Relaxed structures: amorphous SiO2/HfO2 with an oxide layer of 50% B and 50% Eu

Each slab has the added oxide between SiO2 below and HfO2 above. Learned potentials melted, quenched and relaxed it. DFT then relaxed only its middle, for up to 12 steps.

A slab (B4Eu4Hf24O108Si24), relaxed in r2SCAN:
164
Lattice="10.5 0 0 0 10.5 0 0 0 29" pbc="T T F"
O 4.016 4.548 5.31
O 1.372 5.433 5.429
O 9.2 5.596 5.382
O 5.059 8.904 5.39
O 6.581 5.103 5.516
O 3.246 7.139 5.489
O 7.426 7.683 5.555
O 7.062 10.428 5.628
O 5.934 2.507 5.673
O 8.515 2.015 5.777
O 2.529 9.743 5.768
O 0.161 3.307 5.949
Si 2.9 5.617 5.897
Si 5.436 4.038 5.981
Si 7.759 6.128 5.964
O 0.315 0.647 6.079
Si 0.003 4.905 6.103
Si 3.629 8.592 6.061
Si 6.535 8.962 6.056
Si 7.073 1.446 6.207
Si 9.963 1.967 6.479
Si 1.467 10.311 6.853
O 2.956 5.472 7.522
O 5.168 4.098 7.596
O 7.894 6.068 7.575
O 0.84 8.974 7.571
O 10.377 5.223 7.702
O 3.792 8.636 7.697
O 6.391 8.9 7.696
O 7.075 1.338 7.826
O 2.117 0.875 7.926
O 9.82 1.981 8.099
O 5.305 6.587 8.056
Si 4.356 5.309 8.321
O 4.625 1.343 8.405
Si 5.158 8.145 8.438
Si 9.157 5.873 8.555
Si 8.602 1.088 8.724
Si 10.267 8.832 8.818
O 9.108 10.037 8.771
O 9.547 7.389 8.966
Si 3.054 1.035 9.216
O 6.688 3.284 9.515
Si 5.532 2.111 9.591
O 8.819 4.777 9.707
O 3.92 5.369 9.871
O 5.22 8.335 10.039
O 3.446 10.176 10.024
O 0.687 8.947 10.11
O 8.567 1.865 10.155
O 2.181 1.807 10.32
Si 8.094 3.451 10.292
O 4.451 2.992 10.414
O 5.966 1.085 10.866
Si 4.099 9.065 10.947
Si 4.466 4.452 11.07
O 2.942 8.041 11.402
Si 1.272 8.413 11.516
O 5.801 5.009 11.71
O 8.121 3.695 11.915
O 0.789 7.029 12.123
Si 5.361 0.762 12.336
O 3.389 4.273 12.334
O 4.778 9.736 12.296
Eu 1.42 1.368 12.362
O 1.181 9.738 12.415
O 10.067 2.468 12.646
O 4.031 1.651 12.794
B 8.869 2.936 12.833
Eu 2.498 6.415 13.386
Si 3.79 3.143 13.508
O 6.324 0.892 13.634
Eu 6.595 4.988 13.688
O 8.095 2.828 14.018
O 4.911 6.531 13.975
O 9.917 8.855 14.119
O 2.351 2.813 14.173
O 5.074 3.611 14.296
O 2.247 8.327 14.39
O 8.633 0.245 14.546
Si 7.535 1.405 14.637
O 1.542 0.251 14.705
Si 0.915 9.23 14.659
B 8.794 9.377 14.7
O 1.623 4.988 14.764
B 1.497 3.683 14.962
B 5.254 6.966 15.21
Eu 3.545 10.19 15.326
O 7.9 8.611 15.377
O 0.676 3.036 15.829
O 6.395 6.433 15.835
O 4.469 7.882 15.888
O 7.188 1.764 16.159
O 4.018 1.574 16.326
O 0.652 8.85 16.262
Hf 7.615 7.645 17.096
O 9.362 6.597 17.398
O 2.984 9.586 17.495
O 9.161 3.961 17.648
O 2.359 4.063 17.717
Hf 0.505 2.91 17.761
Hf 3.998 7.877 17.841
Hf 3.845 2.579 17.924
Hf 7.676 2.584 17.888
O 5.771 3.493 17.873
O 2.18 6.977 17.894
Hf 0.32 7.915 17.882
O 5.958 8.726 17.853
O 8.982 9.043 17.855
O 9.581 1.505 18.217
O 1.918 1.607 18.433
O 7.278 6.226 18.77
O 7.262 0.978 19.001
O 4.292 6.232 18.972
Hf 9.185 5.33 19.129
O 4.319 1.006 19.16
Hf 2.237 5.359 19.219
Hf 2.51 10.436 19.226
Hf 5.792 4.933 19.298
Hf 5.84 10.108 19.317
Hf 9.087 10.361 19.253
O 0.375 6.427 19.468
O 0.59 9.434 19.478
O 0.516 3.926 19.617
O 7.598 3.822 19.739
O 4.034 8.979 19.746
O 3.978 3.86 19.784
O 7.537 9.142 19.896
O 2.289 5.042 21.369
O 5.791 5.043 21.369
O 9.289 5.042 21.368
O 2.288 10.294 21.381
O 5.791 10.293 21.379
O 9.287 10.293 21.384
O 2.289 2.513 21.568
O 5.787 2.514 21.569
O 9.288 2.514 21.57
O 2.289 7.768 21.573
O 5.788 7.766 21.572
O 9.289 7.767 21.574
Hf 0.539 3.628 21.85
Hf 4.038 3.627 21.852
Hf 7.537 3.629 21.851
Hf 0.539 8.881 21.866
Hf 4.04 8.88 21.863
Hf 7.539 8.88 21.864
Hf 2.288 1.044 22.963
Hf 5.788 1.042 22.962
Hf 9.287 1.046 22.964
Hf 2.288 6.289 22.955
Hf 5.788 6.289 22.955
Hf 9.288 6.288 22.955
O 0.538 4.993 23.325
O 4.04 4.993 23.326
O 7.541 4.994 23.325
O 0.539 10.248 23.34
O 4.043 10.245 23.337
O 7.536 10.247 23.34
O 0.539 2.19 23.38
O 4.037 2.188 23.383
O 7.536 2.189 23.381
O 0.539 7.434 23.384
O 4.037 7.434 23.385
O 7.536 7.434 23.384

A slab (B4Eu4Hf24O108Si24), relaxed in r2SCAN:
164
Lattice="10.5 0 0 0 10.5 0 0 0 29" pbc="T T F"
O 6.726 3.791 5.195
O 4.233 2.712 5.265
O 1.91 1.123 5.654
O 9.252 4.657 5.691
Si 5.255 3.833 5.88
O 4.84 5.424 5.859
O 0.233 6.815 6.008
O 0.331 9.541 6.03
Si 3.357 1.663 6.181
Si 7.985 3.82 6.223
O 4.16 0.255 6.409
O 8.288 2.269 6.541
O 8.543 8.26 6.484
Si 10.364 5.351 6.646
Si 10.164 8.204 6.643
Si 1.011 0.326 6.756
O 1.026 4.237 6.789
O 6.202 9.382 6.883
O 4.175 7.852 7.015
Si 4.406 6.244 7.224
Si 4.647 9.438 7.262
O 10.489 1.35 7.461
O 2.946 2.609 7.462
O 5.408 3.419 7.477
Si 7.622 9.087 7.537
O 7.623 4.59 7.613
O 3.037 5.492 7.615
Si 8.918 1.454 7.78
Si 2.288 4.052 7.79
O 8.337 10.475 7.873
O 1.908 10.267 7.98
O 9.9 5.67 8.179
O 10.433 8.205 8.257
O 5.475 5.844 8.433
Si 6.268 4.406 8.466
O 4.267 9.809 8.803
O 7.386 8.302 8.922
O 8.599 2.178 9.177
Si 10.288 6.881 9.184
Si 2.882 10.495 9.255
O 2.001 4.178 9.42
O 2.93 1.584 9.624
O 6.518 3.593 9.808
O 1.188 6.62 9.958
O 9.076 6.993 10.291
Si 7.628 2.58 10.437
Si 7.556 7.594 10.357
Si 2.171 5.427 10.466
O 3.72 5.942 10.639
O 6.441 6.463 10.787
O 2.531 10.12 10.836
O 7.044 1.122 10.887
Si 2.467 1.294 11.164
O 7.396 8.847 11.365
Si 5.109 5.823 11.533
O 1.038 1.703 11.668
O 8.165 3.403 11.754
O 5.198 4.213 11.892
Si 7.357 10.37 11.899
O 3.676 1.941 12.042
O 1.648 5.015 11.963
O 8.624 0.169 12.79
Si 4.413 3.151 12.802
O 5.941 10.321 12.773
O 4.919 6.598 12.927
B 7.944 3.912 13.083
Eu 10.274 1.435 13.368
Si 1.839 4.579 13.5
O 7.386 5.011 13.578
O 3.344 3.948 13.7
O 5.444 2.336 13.818
Si 5.468 0.742 14.026
O 8.513 2.966 13.978
O 0.842 3.442 14.043
Eu 4.779 8.394 13.98
O 3.914 0.072 14.068
O 1.762 5.847 14.577
O 1.631 0.647 14.668
O 6.903 8.346 14.884
B 2.942 0.54 14.961
O 6.346 0.177 15.257
B 8.715 2.987 15.349
B 7.26 9.57 15.434
Eu 6.662 6.128 15.545
O 9.458 1.866 15.736
O 4.467 7.516 15.904
O 3.468 1.079 16.099
Eu 1.583 2.556 16.064
O 8.316 3.986 16.191
Si 1.869 5.497 16.176
O 8.367 9.792 16.168
O 3.103 4.418 16.336
O 0.598 4.579 16.659
O 2.114 6.645 17.291
O 7.562 6.833 17.433
Hf 9.287 0.602 17.518
O 2.77 9.542 17.746
O 0.201 2.262 17.825
O 5.111 5.84 17.78
Hf 3.918 7.841 17.814
O 0.027 9.468 17.802
O 5.254 9.507 17.841
O 5.313 2.527 17.88
Hf 9.454 4.076 17.976
Hf 3.994 0.691 18.107
O 2.8 2.439 18.063
Hf 4.027 4.125 18.144
O 9.96 6.092 18.267
Hf 9.082 7.954 18.32
O 8.236 2.099 18.381
O 8.145 9.902 18.695
O 7.73 4.447 19.07
Hf 6.557 6.083 19.249
Hf 1.239 6.126 19.335
Hf 1.411 9.492 19.341
Hf 6.624 2.655 19.367
O 2.524 4.569 19.354
Hf 6.444 9.366 19.446
Hf 1.364 2.356 19.481
O 2.503 7.696 19.482
O 2.674 0.639 19.679
O 5.181 7.696 19.704
O 5.527 0.763 19.78
O 0.026 4.068 19.793
O 7.734 7.678 19.784
O 0.101 0.725 19.851
O 5.308 4.262 19.859
O 10.494 7.889 19.872
O 1.191 2.5 21.49
O 6.441 2.502 21.489
O 1.189 5.99 21.491
O 6.44 5.993 21.491
O 1.187 9.491 21.488
O 6.437 9.496 21.486
O 3.914 2.493 21.69
O 9.162 2.494 21.684
O 3.911 5.99 21.691
O 9.161 5.993 21.687
O 3.909 9.489 21.684
O 9.16 9.494 21.678
Hf 5.023 0.741 21.971
Hf 10.275 0.744 21.97
Hf 5.028 4.242 21.978
Hf 10.278 4.243 21.974
Hf 5.023 7.74 21.974
Hf 10.274 7.743 21.971
Hf 2.439 2.49 23.077
Hf 7.689 2.492 23.074
Hf 2.438 5.988 23.079
Hf 7.689 5.993 23.076
Hf 2.436 9.487 23.075
Hf 7.688 9.493 23.07
O 1.141 0.744 23.444
O 6.392 0.746 23.443
O 1.14 7.74 23.447
O 6.393 7.747 23.445
O 3.581 0.735 23.497
O 8.833 0.741 23.495
O 1.144 4.243 23.452
O 3.587 4.238 23.503
O 6.395 4.246 23.453
O 8.837 4.241 23.497
O 3.582 7.74 23.502
O 8.834 7.746 23.496

A slab (B4Eu4Hf24O108Si24), relaxed in r2SCAN:
164
Lattice="10.5 0 0 0 10.5 0 0 0 30" pbc="T T F"
O 2.177 1.953 5.486
O 4.917 3.121 5.748
O 10.025 1.533 5.904
O 7.594 2.522 6
O 1.139 9.95 6.006
O 7.888 10.375 6.133
Si 1.027 1.058 6.264
Si 3.613 2.255 6.259
O 4.228 0.771 6.433
Si 8.544 1.323 6.549
O 7.317 7.693 6.53
Si 6.32 3.353 6.585
O 6.665 4.953 6.593
O 0.892 7.412 6.745
O 9.104 5.886 6.866
O 3.289 8.769 6.884
O 0.946 4.78 7.087
Si 1.653 8.799 7.053
Si 7.343 9.203 7.133
Si 7.544 6.204 7.173
Si 0.102 6.146 7.395
Si 4.272 9.977 7.403
O 5.803 9.532 7.525
O 3.107 3.1 7.559
O 1.308 1.248 7.87
O 6.145 2.661 8.064
Si 2.081 4.221 8.094
O 8.712 1.345 8.193
O 8.376 9.32 8.413
O 3.034 5.487 8.45
O 1.35 9.315 8.595
O 3.615 0.023 8.788
O 7.179 6.339 8.752
Si 2.012 0.276 8.981
O 10.498 6.438 8.974
Si 8.544 0.18 9.317
O 1.409 3.602 9.458
Si 6.038 3.23 9.595
O 5.164 4.611 9.645
O 4.415 7.35 9.554
Si 4.021 5.76 9.694
O 7.576 3.461 10.112
O 9.852 0.053 10.255
O 7.314 0.436 10.321
Si 7.395 6.877 10.333
O 1.864 1.03 10.369
O 5.334 2.098 10.508
Si 10.204 6.485 10.543
O 8.897 7.448 10.635
Si 1.356 2.549 10.665
Si 4.8 8.389 10.798
O 6.363 7.957 10.936
O 4.928 9.988 10.89
O 9.72 4.989 11.007
O 3.253 5.628 11.139
Si 5.946 0.732 11.186
O 10.327 2.212 11.23
Si 8.223 4.365 11.309
O 7.214 5.625 11.346
B 9.996 0.806 11.373
O 0.996 7.002 11.395
O 3.554 8.085 11.829
O 2.23 3.013 11.904
Si 2.516 6.817 11.985
O 9.767 0.475 12.645
O 8.312 3.561 12.693
O 6.178 0.946 12.756
Hf 9.604 2.315 13.456
Si 2.383 2.593 13.469
O 2.461 6.533 13.584
O 2.662 1 13.764
O 3.679 3.363 13.957
O 0.883 2.906 14.105
O 6.179 6.068 14.148
Eu 4.188 5.299 14.627
O 8.487 1.571 14.844
Eu 6.16 1.379 14.883
O 8.459 6.259 14.901
B 7.098 6.463 15.007
Si 2.633 0.402 15.286
Eu 1.634 7.708 15.431
O 9.721 8.27 15.41
O 1.426 9.848 15.434
B 9.482 6.943 15.491
O 4.123 10.221 15.601
O 6.851 9.863 15.844
O 5.438 3.218 16.091
O 0.019 6.204 16.096
Eu 9.088 10.333 16.141
O 3.797 7.328 16.165
O 2.378 1.619 16.316
O 6.691 7.03 16.256
O 2.805 4.812 16.414
Hf 5.327 8.841 16.549
B 4.891 3.526 17.262
O 10.217 1.554 17.36
O 7.687 1.706 17.394
Hf 1.866 3.207 17.37
O 10.366 3.875 17.628
Si 8.971 2.81 17.802
O 8.015 4.25 17.822
O 5.17 4.831 17.844
O 3.922 2.779 17.949
Hf 3.475 6.11 17.903
Hf 7.028 5.926 17.995
O 1.711 7.415 17.953
Hf 0.184 5.851 18.115
O 8.844 7.029 18.119
O 5.301 7.461 18.179
O 5.303 10.136 18.244
O 8.945 10.028 18.53
O 1.932 4.936 18.681
O 1.927 10.218 18.682
Hf 7.136 0.738 19.111
Hf 3.653 0.957 19.092
Hf 0.19 0.652 19.171
O 1.803 2.195 19.229
O 8.953 2.252 19.399
O 5.492 1.829 19.607
Hf 8.887 8.225 19.752
Hf 1.929 8.385 19.796
O 7.055 6.563 19.942
O 3.566 6.772 19.938
Hf 5.313 8.371 19.923
O 0.044 6.642 19.985
O 7.104 9.286 20.026
O 0.125 9.239 20.159
O 3.669 9.432 20.175
O 7.109 3.944 20.922
O 0.103 3.983 20.907
O 3.644 3.984 20.905
O 7.347 1.346 21.111
O 0.155 1.409 21.098
O 3.486 1.462 21.078
Hf 1.861 3.028 21.28
Hf 5.361 3 21.32
Hf 8.864 3.003 21.362
O 1.851 7.429 21.703
O 5.353 7.428 21.698
O 8.865 7.425 21.702
Hf 0.122 5.891 21.901
Hf 3.622 5.895 21.9
Hf 7.127 5.892 21.9
O 1.871 4.906 22.398
O 5.372 4.909 22.397
O 8.871 4.902 22.407
O 1.856 9.999 22.38
O 5.361 10.001 22.368
O 8.856 9.995 22.383
Hf 0.101 0.598 22.927
Hf 3.603 0.6 22.917
Hf 7.104 0.6 22.928
O 1.861 1.936 23.082
O 5.36 1.936 23.084
O 8.862 1.932 23.1
Hf 1.858 8.332 23.509
Hf 5.359 8.336 23.503
Hf 8.862 8.328 23.51
O 0.113 7.077 23.647
O 3.612 7.081 23.641
O 7.112 7.083 23.638
O 0.108 9.518 24.228
O 3.614 9.522 24.22
O 7.101 9.521 24.229

A slab (B4Eu4Hf24O108Si24), relaxed in r2SCAN:
164
Lattice="10.5 0 0 0 10.5 0 0 0 29" pbc="T T F"
O 7.251 0.693 5.295
O 0.292 7.362 5.326
O 4.544 0.043 5.379
O 9.718 9.804 5.411
O 3.735 7.748 5.52
O 1.915 9.595 5.451
O 0.119 4.393 5.744
O 5.562 2.706 5.769
Si 5.759 1.071 5.932
Si 0.486 8.895 5.896
Si 3.477 9.357 5.901
Si 8.717 0.44 6.027
O 9.642 1.796 6.026
O 4.323 5.068 6.026
Si 0.344 5.976 6.223
Si 3.5 6.407 6.482
Si 5.507 4.121 6.641
Si 10.071 3.192 6.738
O 1.92 6.02 6.7
O 6.832 5.11 6.773
O 9.479 6.137 7.152
O 5.866 0.78 7.529
O 8.721 3.647 7.503
O 0.529 8.757 7.53
O 3.595 9.379 7.53
O 8.28 10.356 7.499
Si 8.234 5.179 7.64
O 4.152 6.838 7.909
O 6.113 8.684 7.915
O 0.654 3.058 7.954
O 5.189 3.599 8.149
Si 6.819 10.139 8.182
Si 4.563 8.34 8.334
O 0.574 0.648 8.526
Si 0.458 9.596 8.902
O 7.408 5.273 9.044
Si 0.523 2.118 9.234
Si 6.193 4.166 9.394
O 9.533 9.387 9.667
O 6.698 10.456 9.797
O 1.601 9.006 9.914
O 9.673 2.609 9.979
O 4.622 8.175 9.961
O 1.782 2.221 10.21
O 7.091 3.092 10.262
O 5.099 4.866 10.342
Si 8.573 3.282 10.971
O 6.978 7.083 10.989
O 8.726 4.89 11.3
Si 5.526 7.782 11.266
Si 9.362 9.144 11.261
O 9.42 7.526 11.45
Si 6.613 10.46 11.44
Si 1.71 9.296 11.524
O 2.612 0.12 11.688
Si 2.224 1.69 11.667
Si 8.278 6.407 11.735
Si 4.533 5.103 11.815
O 2.916 4.967 11.87
O 8.123 9.988 11.866
O 3.626 2.394 11.974
O 5.691 9.223 11.99
O 0.194 9.705 11.993
O 6.038 1.319 12.161
O 4.849 6.653 12.244
O 8.81 2.413 12.325
O 2.239 8.143 12.499
O 0.997 1.961 12.679
O 5.303 4.047 12.842
Si 4.968 2.37 12.877
B 2.239 5.242 13.024
O 0.945 4.793 13.131
O 8.118 6.401 13.344
Si 10.017 2.02 13.373
O 2.856 5.87 14.076
B 0.164 4.494 14.219
O 9.743 0.768 14.314
O 4.617 2.063 14.393
O 10.056 3.313 14.376
Hf 2.219 7.993 14.488
Hf 8.802 6.831 15.124
O 0.332 7.884 15.122
O 2.285 9.805 15.118
O 10.415 5.413 15.213
O 5.357 7.763 15.278
Eu 4.846 5.712 15.358
O 8.228 8.669 15.536
O 7.268 5.583 15.845
Eu 3.674 0.869 15.929
Eu 10.232 10.032 15.948
O 6.03 0.269 16.141
O 2.757 6.996 16.262
Hf 6.415 8.898 16.445
O 6.612 3.417 16.646
B 7.377 4.555 16.766
O 2.142 2.11 16.861
Hf 0.826 6.322 16.87
O 9.424 6.852 17.152
O 8.366 0.466 17.614
Hf 6.673 1.594 17.604
O 4.723 5.739 17.588
O 4.679 8.916 17.751
O 8.178 4.77 17.865
O 1.025 10.402 17.863
O 1.565 4.945 18.013
O 4.739 1.327 18.104
Hf 3.457 7.278 18.197
O 1.392 7.643 18.23
O 7.307 8.413 18.293
Hf 1.496 1.877 18.628
O 10.264 2.811 18.943
Hf 8.381 6.764 18.902
B 2.382 4.678 19.072
O 6.999 2.826 19.235
Eu 5.139 4.223 19.231
O 2.821 3.416 19.321
Hf 8.38 9.929 19.347
Hf 4.506 10.166 19.354
O 9.65 8.343 19.46
Hf 1.077 9.234 19.466
Hf 8.746 3.782 19.567
O 6.496 0.212 19.742
O 3.074 5.751 19.695
O 3.119 8.635 19.681
O 2.774 0.64 19.825
O 6.727 5.812 19.841
O 10.101 0.334 19.93
O 9.703 5.606 19.851
O 1.263 4.491 21.488
O 4.763 4.489 21.486
O 8.26 4.492 21.489
O 1.264 9.742 21.485
O 4.761 9.738 21.486
O 8.26 9.741 21.483
O 1.263 1.768 21.681
O 4.762 1.765 21.681
O 8.261 1.768 21.68
O 1.261 7.017 21.679
O 4.762 7.014 21.68
O 8.261 7.016 21.68
Hf 3.011 0.651 21.972
Hf 6.511 0.651 21.971
Hf 10.012 0.654 21.968
Hf 3.011 5.9 21.969
Hf 6.511 5.9 21.971
Hf 10.011 5.902 21.972
Hf 1.263 3.237 23.072
Hf 4.763 3.236 23.069
Hf 8.262 3.236 23.071
Hf 1.263 8.487 23.068
Hf 4.762 8.484 23.07
Hf 8.262 8.487 23.067
O 3.013 4.528 23.442
O 6.51 4.527 23.444
O 10.012 4.53 23.444
O 3.011 9.777 23.444
O 6.512 9.778 23.442
O 10.011 9.78 23.437
O 3.012 2.087 23.498
O 6.513 2.087 23.497
O 10.012 2.089 23.496
O 3.011 7.336 23.494
O 6.512 7.337 23.496
O 10.012 7.34 23.495

A slab (B4Eu4Hf24O108Si24), relaxed in r2SCAN:
164
Lattice="10.5 0 0 0 10.5 0 0 0 29" pbc="T T F"
O 6.674 5.241 5.238
O 9.338 4.465 5.378
O 5.724 2.921 5.482
O 8.583 6.984 5.467
O 5.652 0.36 5.611
O 3.814 4.537 5.693
O 0.122 8.522 5.71
O 7.84 9.416 5.706
O 0.932 2.723 5.754
Si 5.435 4.437 5.937
Si 8.158 5.497 5.867
O 5.369 8.294 5.858
O 1.144 0.239 5.952
O 3.397 1.702 6.045
O 3.029 6.829 6.074
Si 9.041 8.372 6.124
Si 5.002 1.686 6.228
Si 0.051 3.935 6.332
Si 6.322 9.556 6.272
Si 1.845 1.586 6.455
O 1.177 5.092 6.554
O 2.973 9.179 6.599
Si 1.333 9.261 6.556
Si 2.759 5.348 6.656
Si 4.019 7.942 6.69
O 5.596 4.886 7.499
O 8.157 5.403 7.495
O 9.838 3.473 7.727
O 8.956 8.503 7.746
O 5.412 1.902 7.773
O 6.14 9.698 7.89
O 1.737 1.59 8.075
O 4.577 7.365 8.126
O 0.969 8.95 8.113
O 3.217 5.222 8.238
Si 8.679 4.283 8.545
Si 4.744 5.787 8.552
O 9.903 0.354 8.808
Si 9.995 9.21 8.758
O 7.448 3.324 9.004
Si 6.194 2.288 9.142
Si 0.824 1.074 9.328
Si 5.881 10.009 9.427
O 4.275 10.166 9.469
O 6.714 0.876 9.757
O 9.329 4.929 9.879
O 4.929 5.76 10.127
O 1.699 10.475 10.129
O 5.031 2.77 10.161
O 9.762 8.607 10.197
O 0.574 2.241 10.42
O 6.386 8.925 10.518
Si 3.163 10.03 10.647
O 3.1 8.508 11.148
Eu 3.166 6.361 11.224
O 2.861 3.301 11.436
Si 4.201 2.337 11.486
Si 9.692 5.076 11.451
O 3.666 0.775 11.643
O 10.132 6.607 11.743
Si 9.694 8.166 11.726
Si 1.301 2.832 11.775
O 0.538 4.285 11.901
Si 6.706 8.931 12.112
O 8.417 4.653 12.338
O 8.222 8.385 12.315
O 0.292 8.989 12.578
O 6.504 10.405 12.742
O 5.137 2.578 12.773
O 5.761 7.85 12.858
O 1.316 1.92 13.082
O 3.743 6.226 13.297
B 1.047 8.559 13.634
O 6.295 5.4 13.739
Si 7.738 4.673 13.816
Si 5.232 6.619 13.769
Hf 6.291 1.46 13.918
O 2.244 9.134 13.945
O 7.587 3.13 14.332
O 0.629 7.512 14.436
Eu 2.337 0.776 14.7
O 8.702 5.546 14.818
O 7.874 0.579 15.045
O 4.746 0.863 15.05
O 5.045 7.113 15.312
O 8.83 8.876 15.291
B 7.884 9.799 15.56
Hf 9.532 7.075 15.737
Eu 2.64 7.581 15.738
O 0.987 1.972 16.078
Eu 9.013 2.289 16.242
O 6.741 9.431 16.316
O 1.767 9.529 16.442
O 0.677 6.349 16.683
O 6.478 2.16 16.898
Hf 5.395 0.388 16.971
Hf 6.049 7.505 17.048
O 8.07 7.123 17.247
O 4.438 8.778 17.413
O 8.844 0.706 17.613
O 3.449 1.053 17.595
O 7.95 3.838 17.747
O 2.76 4.067 17.727
Hf 1.728 2.387 17.838
B 6.705 3.189 17.815
O 4.843 6.167 18.044
B 1.025 6.379 18.04
O 2.12 7.32 18.199
Hf 1.405 9.302 18.3
O 10.422 2.961 18.433
O 10.151 8.499 18.362
O 5.741 3.533 18.707
O 5.686 0.447 18.925
O 0.335 5.665 18.938
O 0.969 0.65 18.989
Hf 4.055 4.456 19.134
O 6.315 8 19.064
Hf 8.41 7.895 19.217
Hf 9.439 0.922 19.408
Hf 9.271 4.347 19.39
Hf 4.271 7.711 19.36
Hf 3.963 0.817 19.571
O 3.087 9.467 19.816
O 3.113 2.627 19.884
O 8.448 2.571 20.032
O 8.296 6.048 19.965
O 8.4 9.738 20.005
O 3.331 6.092 20.057
O 4.352 0.834 21.601
O 9.604 0.842 21.606
O 4.346 4.337 21.596
O 9.598 4.351 21.603
O 4.354 7.832 21.604
O 9.606 7.856 21.613
O 1.823 0.841 21.798
O 7.073 0.841 21.802
O 1.817 4.34 21.789
O 7.07 4.346 21.796
O 1.824 7.843 21.801
O 7.076 7.845 21.808
Hf 2.934 2.591 22.078
Hf 8.183 2.596 22.083
Hf 2.937 6.089 22.08
Hf 8.188 6.095 22.092
Hf 2.939 9.591 22.085
Hf 8.192 9.595 22.097
Hf 0.35 0.844 23.191
Hf 5.599 0.839 23.189
Hf 0.349 4.344 23.186
Hf 5.595 4.339 23.184
Hf 0.355 7.845 23.196
Hf 5.601 7.838 23.193
O 1.493 2.595 23.608
O 4.298 2.59 23.555
O 6.74 2.592 23.608
O 9.549 2.603 23.557
O 1.499 6.09 23.607
O 4.302 6.083 23.558
O 6.745 6.088 23.617
O 9.557 6.099 23.566
O 1.499 9.596 23.613
O 4.303 9.587 23.562
O 6.745 9.592 23.619
O 9.555 9.603 23.577

A slab (B4Eu4Hf24O108Si24), relaxed in r2SCAN:
164
Lattice="10.5 0 0 0 10.5 0 0 0 29" pbc="T T F"
O 9.456 5.36 5.325
O 6.75 5.894 5.347
O 4.896 7.964 5.321
O 4.37 0.25 5.622
O 0.571 7.324 5.622
O 1.628 4.806 5.708
O 2.514 9.02 5.723
O 4.18 5.397 5.779
Si 5.356 6.507 5.94
Si 4.083 9.208 6.045
O 6.089 2.103 6.088
O 3.513 2.834 6.066
Si 0.357 5.767 6.061
O 0.042 10.028 6.075
Si 8.049 5.33 6.152
Si 1.043 8.726 6.282
Si 4.574 1.642 6.439
Si 3.06 4.377 6.38
O 7.927 3.803 6.66
O 8.487 1.21 6.857
Si 7.349 2.369 7.069
Si 9.803 0.37 7.279
O 8.207 6.273 7.472
O 5.62 6.753 7.523
O 4.476 9.098 7.626
O 0.142 5.611 7.681
O 1.114 8.47 7.874
O 4.504 1.344 8.044
O 0.369 1.413 7.984
O 2.906 4.525 8.003
O 9.441 9.755 8.408
Si 4.758 7.742 8.46
O 6.78 2.412 8.605
Si 9.351 6.058 8.586
O 3.315 7.041 8.627
Si 0.017 8.71 9.032
Si 5.519 1.603 9.237
Si 3.208 5.525 9.238
O 9.718 7.384 9.415
Si 0.551 1.828 9.594
O 8.75 5.047 9.67
O 5.73 8.017 9.699
O 5.876 0.155 9.837
O 0.711 3.416 9.902
O 4.58 5.161 10.047
O 2.021 1.232 10.152
O 4.539 2.418 10.211
O 9.658 1.484 10.398
O 2.047 5.505 10.358
O 0.636 9.328 10.424
Si 5.576 9.313 10.637
Si 3.261 1.844 11.038
Si 1.39 4.233 11.133
Si 8.296 5.132 11.229
O 4.034 9.187 11.182
O 6.741 5.739 11.458
Si 5.138 5.37 11.57
Si 8.7 2.02 11.654
O 2.565 3.186 11.732
O 8.418 3.608 11.703
O 7.283 1.304 11.853
O 6.498 9.184 11.924
Si 0.846 9.238 12.046
O 9.142 6.211 12.058
O 4.328 6.693 12.142
O 1.961 7.993 12.264
Si 3.594 8.124 12.326
O 4.012 1.26 12.359
O 0.655 4.657 12.445
O 4.943 4.167 12.626
O 1.437 0.038 12.848
O 10.068 8.674 12.821
O 9.641 1.727 12.947
Eu 8.019 7.912 12.936
Eu 6.061 0.378 13.399
Hf 3.649 3.017 13.65
Eu 0.509 6.455 13.682
O 3.958 8.778 13.763
B 1.271 0.763 14.05
B 9.412 1.072 14.139
O 2.283 1.573 14.538
O 8.122 0.921 14.61
O 2.819 4.468 14.63
O 8.945 6.875 14.619
O 6.642 8.793 14.65
O 0.067 0.665 14.76
O 4.924 1.973 14.91
O 2.363 7.195 15.221
Si 3.405 8.426 15.29
B 6.228 8.103 15.72
O 0.281 5.471 15.853
O 3.018 9.862 15.899
O 4.823 8.047 16.103
Eu 7.202 2.131 16.291
Hf 3.571 1.189 16.406
Hf 2.222 5.132 16.36
Hf 8.939 6.239 16.39
O 7.609 4.634 16.625
O 6.911 7.367 16.652
O 2.9 3.095 16.988
O 5.45 0.919 17.255
O 8.988 1.88 17.424
O 3.534 6.18 17.503
O 9.553 7.639 17.529
B 6.629 4.602 17.564
O 5.973 3.418 17.802
O 2.584 0.877 18.228
Hf 5.185 7.353 18.168
O 1.45 4.736 18.334
O 6.236 5.544 18.494
O 2.409 8.338 18.524
Hf 2.351 2.949 18.936
O 5.171 9.209 18.854
O 7.904 10.114 18.984
Hf 6.01 0.394 19.166
Hf 9.251 1.21 19.168
O 0.018 10.018 19.163
Hf 2.304 6.383 19.26
Hf 9.183 8.328 19.28
Hf 1.939 9.925 19.398
O 3.614 4.446 19.611
O 0.617 2.099 19.733
Hf 5.438 3.971 19.714
O 7.397 2.031 19.802
O 4.365 2.075 19.754
O 0.482 7.245 19.847
O 7.557 7.439 19.815
O 4.15 6.998 19.863
O 2.292 0.532 21.398
O 5.802 0.532 21.399
O 9.293 0.53 21.402
O 2.292 5.782 21.398
O 5.799 5.783 21.4
O 9.293 5.779 21.402
O 2.291 3.055 21.591
O 5.794 3.057 21.593
O 9.291 3.055 21.599
O 2.294 8.306 21.59
O 5.796 8.307 21.594
O 9.294 8.306 21.596
Hf 0.541 1.94 21.885
Hf 4.044 1.943 21.882
Hf 7.543 1.939 21.887
Hf 0.543 7.191 21.884
Hf 4.044 7.193 21.882
Hf 7.545 7.19 21.886
Hf 2.293 4.526 22.98
Hf 5.794 4.526 22.982
Hf 9.292 4.526 22.985
Hf 2.295 9.776 22.981
Hf 5.797 9.776 22.983
Hf 9.295 9.775 22.985
O 0.544 0.568 23.357
O 4.045 0.569 23.351
O 7.544 0.566 23.361
O 0.544 3.378 23.41
O 4.041 3.379 23.406
O 7.54 3.376 23.413
O 0.542 5.818 23.356
O 4.042 5.819 23.352
O 7.543 5.816 23.359
O 0.546 8.628 23.408
O 4.044 8.629 23.407
O 7.545 8.625 23.412
